Relaxed point defects in Nb2O5 (C2/c)

Each is one defect in a periodic cell, named by the atoms that it adds and removes. Nearby atoms may have rearranged, and its site needn't be the most stable one. Unless it was free, the lattice is the bulk crystal's, which may come from another functional.

One interstitial Fe atom (FeNb20O50, charge +4, atomic moments summing to 1.9 μB), loosely relaxed in r2SCAN:
71
Lattice="6.3972 -7.3395 0.0292 -7.8236 -2.4465 5.3641 -4.9709 -7.3395 -5.4226" pbc="T T T"
Nb -3.534 -11 -4.096
O -5.327 -6.878 -4.074
Nb -0.754 -13.521 -4.017
Nb -3.51 -6.362 -3.974
O -1.745 -15.035 -3.375
O -1.728 -10.145 -3.395
O 2.066 -11.826 -3.044
O -4.246 -9.468 -2.942
O -0.723 -12.504 -2.504
O -7.103 -10.08 -2.545
O -0.727 -7.608 -2.54
O -3.246 -11.866 -2.071
O -3.269 -6.929 -2.025
O 3.149 -9.398 -1.945
Nb -4.123 -13.45 -1.475
Nb -7.803 -8.582 -1.384
Nb -4.268 -8.541 -1.37
O -6.051 -7.804 -1.367
Nb -1.401 -6.039 -1.369
Nb -1.433 -10.959 -1.347
Nb 2.158 -10.92 -1.307
O 0.368 -10.259 -1.304
Nb 2.117 -6.097 -1.267
O 0.372 -5.308 -1.31
O -6.044 -12.834 -1.148
O -2.524 -14.353 -0.701
O -8.833 -11.889 -0.749
O -2.459 -9.408 -0.727
O 3.988 -6.934 -0.676
O -2.457 -4.524 -0.718
O -4.978 -5.207 -0.295
O -4.985 -10.076 -0.24
O 1.453 -7.616 -0.161
O 1.431 -2.732 -0.232
O -5.054 -14.921 -0.1
O -1.639 -11.97 0.173
O -7.8 -9.558 0.16
O -1.415 -7.044 0.169
O -1.394 -2.153 0.209
O -7.618 -14.237 0.26
O -10.328 -10.204 0.616
O -3.942 -2.836 0.648
Fe -5.997 -13.519 0.663
O -4.255 -12.683 0.741
O -3.948 -7.703 0.675
O 2.537 -5.205 0.674
Nb -5.003 -6.163 1.247
Nb -8.501 -11.076 1.323
O -0.354 -9.377 1.307
Nb -2.09 -8.544 1.301
O -6.79 -6.89 1.301
Nb -8.554 -6.184 1.336
Nb -2.083 -3.695 1.315
O -6.699 -11.907 1.371
Nb -4.9 -10.828 1.404
Nb 1.42 -8.665 1.359
O -0.331 -4.456 1.392
O -3.16 -10.141 1.98
O -9.603 -7.713 1.983
O -3.131 -5.266 1.994
O -5.668 -4.637 2.427
O -5.806 -9.487 2.49
O 0.656 -7.082 2.453
O -8.58 -5.156 2.837
O -2.104 -7.639 2.881
O -4.657 -2.09 3.346
O -4.647 -7.003 3.382
Nb -2.973 -6.069 3.871
O -1.044 -10.232 4.036
Nb -5.683 -3.653 3.96
Nb -2.819 -10.948 4.067

One interstitial Fe atom (FeNb20O50, atomic moments summing to 2.1 μB), loosely relaxed in r2SCAN:
71
Lattice="6.3972 -7.3395 0.0292 -7.8236 -2.4465 5.3641 -4.9709 -7.3395 -5.4226" pbc="T T T"
Nb -3.539 -11.04 -4.086
O -5.336 -6.906 -4.059
Nb -0.728 -13.501 -4.045
Nb -3.555 -6.2 -4.02
O -1.739 -15.045 -3.4
O -1.766 -10.148 -3.394
O 2.121 -11.916 -2.906
O -4.272 -9.514 -2.914
O -7.103 -10.072 -2.555
O -0.707 -12.514 -2.505
O -0.719 -7.6 -2.504
O -3.219 -11.863 -2.04
O 3.168 -9.41 -1.976
O -3.239 -6.992 -2.018
Nb -4.166 -13.438 -1.409
O -6.013 -12.68 -1.361
Nb -4.252 -8.555 -1.363
Nb -7.803 -8.547 -1.397
O -6.031 -7.807 -1.364
Nb -1.429 -10.975 -1.348
Nb 2.134 -10.93 -1.291
O 0.355 -10.227 -1.342
Nb -1.432 -6.078 -1.337
Nb 2.135 -6.067 -1.342
O 0.348 -5.342 -1.331
O -8.862 -11.876 -0.757
O -2.433 -14.33 -0.724
O -2.446 -9.424 -0.701
O 3.958 -6.96 -0.672
O -2.448 -4.524 -0.707
O -4.998 -14.998 -0.244
O -4.963 -10.103 -0.227
O 1.437 -7.627 -0.188
O -4.974 -5.19 -0.238
O 1.417 -2.732 -0.205
O -7.771 -14.367 0.223
O -1.454 -11.962 0.186
O -7.836 -9.504 0.152
O -1.433 -7.06 0.195
O -1.425 -2.166 0.186
O -10.375 -10.174 0.615
Fe -5.975 -13.383 0.654
O -3.952 -12.679 0.69
O -3.945 -7.715 0.682
O 2.464 -5.247 0.701
O -3.95 -2.824 0.67
O -6.851 -11.772 1.315
Nb -8.627 -11.008 1.318
O -0.362 -9.345 1.33
Nb 1.415 -8.604 1.349
O -6.749 -6.906 1.307
Nb -8.537 -6.174 1.336
Nb -4.976 -6.169 1.306
Nb -2.127 -3.728 1.333
Nb -4.972 -11.016 1.359
Nb -2.146 -8.612 1.357
O -0.354 -4.453 1.358
O -3.153 -10.151 2.001
O -9.579 -7.713 1.966
O -3.165 -5.259 1.981
O -5.731 -9.505 2.498
O 0.697 -7.076 2.472
O -5.693 -4.623 2.456
O -2.126 -7.618 2.892
O -8.53 -5.179 2.859
O -4.666 -6.983 3.367
O -4.66 -2.094 3.358
Nb -2.855 -10.961 4.047
O -1.073 -10.238 4.025
Nb -2.87 -6.055 3.994
Nb -5.691 -3.629 3.988

One interstitial Fe atom (FeNb20O50, charge +1, atomic moments summing to 3 μB), loosely relaxed in r2SCAN:
71
Lattice="6.3972 -7.3395 0.0292 -7.8236 -2.4465 5.3641 -4.9709 -7.3395 -5.4226" pbc="T T T"
Nb -3.543 -11.039 -4.09
Nb -0.733 -13.507 -4.035
O -5.327 -6.887 -4.041
Nb -3.522 -6.262 -4.024
O -1.74 -15.05 -3.391
O -1.741 -10.145 -3.399
O 2.096 -11.867 -2.961
O -4.256 -9.5 -2.92
O -0.716 -12.505 -2.506
O -7.103 -10.081 -2.542
O -0.742 -7.605 -2.512
O -3.222 -11.859 -2.046
O 3.161 -9.422 -1.975
O -3.253 -6.957 -2.022
Nb -4.149 -13.426 -1.413
O -6.012 -12.717 -1.364
Nb -7.809 -8.556 -1.389
Nb -4.251 -8.534 -1.375
O -6.038 -7.811 -1.366
Nb -1.419 -10.966 -1.341
Nb 2.149 -10.957 -1.319
O 0.368 -10.242 -1.312
Nb -1.414 -6.06 -1.34
Nb 2.143 -6.069 -1.326
O 0.357 -5.333 -1.333
O -2.448 -14.34 -0.713
O -8.851 -11.866 -0.749
O -2.452 -9.419 -0.713
O 3.956 -6.968 -0.666
O -2.454 -4.525 -0.711
O -4.969 -5.204 -0.256
O -5.001 -14.992 -0.174
O -4.983 -10.087 -0.243
O 1.429 -7.621 -0.18
O 1.43 -2.737 -0.211
O -7.798 -14.382 0.196
O -1.481 -11.958 0.187
O -7.827 -9.525 0.159
O -1.43 -7.055 0.188
O -1.421 -2.165 0.199
Fe -6.055 -13.378 0.598
O -10.363 -10.192 0.627
O -3.989 -12.653 0.69
O -3.95 -7.72 0.673
O 2.461 -5.248 0.707
O -3.946 -2.827 0.666
Nb -8.576 -11.035 1.324
Nb -4.929 -10.956 1.349
O -0.357 -9.349 1.335
Nb -2.127 -8.595 1.344
Nb 1.425 -8.62 1.344
O -6.768 -6.897 1.298
Nb -8.551 -6.169 1.338
Nb -4.985 -6.177 1.289
Nb -2.131 -3.723 1.339
O -6.789 -11.785 1.415
O -0.353 -4.448 1.352
O -3.152 -10.145 1.999
O -9.584 -7.712 1.975
O -3.175 -5.262 1.973
O -5.699 -4.628 2.441
O -5.719 -9.486 2.493
O 0.702 -7.092 2.5
O -2.125 -7.619 2.882
O -8.539 -5.177 2.863
O -4.672 -6.98 3.363
O -4.658 -2.101 3.364
O -1.07 -10.245 4.042
Nb -2.898 -6.056 3.974
Nb -5.692 -3.643 3.971
Nb -2.854 -10.968 4.058

One interstitial Fe atom (FeNb20O50, charge +3, atomic moments summing to 4.8 μB), loosely relaxed in r2SCAN:
71
Lattice="6.3972 -7.3395 0.0292 -7.8236 -2.4465 5.3641 -4.9709 -7.3395 -5.4226" pbc="T T T"
Nb -3.531 -11.017 -4.099
O -5.323 -6.865 -4.063
Nb -0.754 -13.529 -4.038
Nb -3.487 -6.354 -3.998
O -1.747 -15.046 -3.38
O -1.721 -10.146 -3.411
O 2.091 -11.899 -2.919
O -4.24 -9.473 -2.948
O -0.723 -12.495 -2.532
O -7.107 -10.08 -2.531
O -0.724 -7.604 -2.532
O -3.244 -11.869 -2.054
O 3.163 -9.403 -1.952
O -3.246 -6.946 -2.021
Nb -4.162 -13.429 -1.439
Nb -1.425 -10.962 -1.355
Nb -7.815 -8.557 -1.379
Nb -4.264 -8.53 -1.385
O -6.049 -7.801 -1.379
Nb -1.405 -6.025 -1.365
Nb 2.16 -10.909 -1.272
O 0.369 -10.24 -1.331
Nb 2.125 -6.09 -1.291
O 0.37 -5.313 -1.323
O -6.063 -12.823 -1.226
O -8.828 -11.876 -0.761
O -2.509 -14.337 -0.704
O -2.455 -9.415 -0.731
O 3.971 -6.957 -0.675
O -2.445 -4.517 -0.7
O -4.981 -10.071 -0.255
O -4.986 -5.193 -0.265
O 1.439 -7.628 -0.17
O 1.437 -2.747 -0.234
O -5.014 -14.949 -0.087
O -7.767 -14.32 0.178
O -1.548 -11.959 0.172
O -7.813 -9.532 0.163
O -1.405 -7.043 0.166
O -1.398 -2.154 0.22
O -10.325 -10.224 0.611
O -4.131 -12.626 0.723
O -3.95 -7.71 0.66
O 2.483 -5.242 0.688
O -3.941 -2.83 0.669
Fe -6.13 -13.551 0.779
Nb -8.515 -11.054 1.324
O -0.351 -9.376 1.317
Nb -2.088 -8.545 1.289
O -6.807 -6.889 1.285
Nb -8.576 -6.159 1.325
Nb -5.019 -6.182 1.255
Nb -2.095 -3.702 1.339
O -6.694 -11.816 1.357
Nb -4.854 -10.849 1.373
Nb 1.417 -8.639 1.36
O -0.336 -4.452 1.389
O -3.137 -10.133 1.988
O -9.59 -7.714 1.984
O -3.155 -5.267 1.971
O -5.681 -4.642 2.43
O -5.761 -9.489 2.489
O 0.67 -7.087 2.487
O -8.562 -5.158 2.846
O -2.113 -7.633 2.859
O -4.665 -7.006 3.354
O -4.657 -2.094 3.356
Nb -2.959 -6.059 3.872
Nb -5.68 -3.656 3.957
Nb -2.822 -10.961 4.075
O -1.046 -10.239 4.052
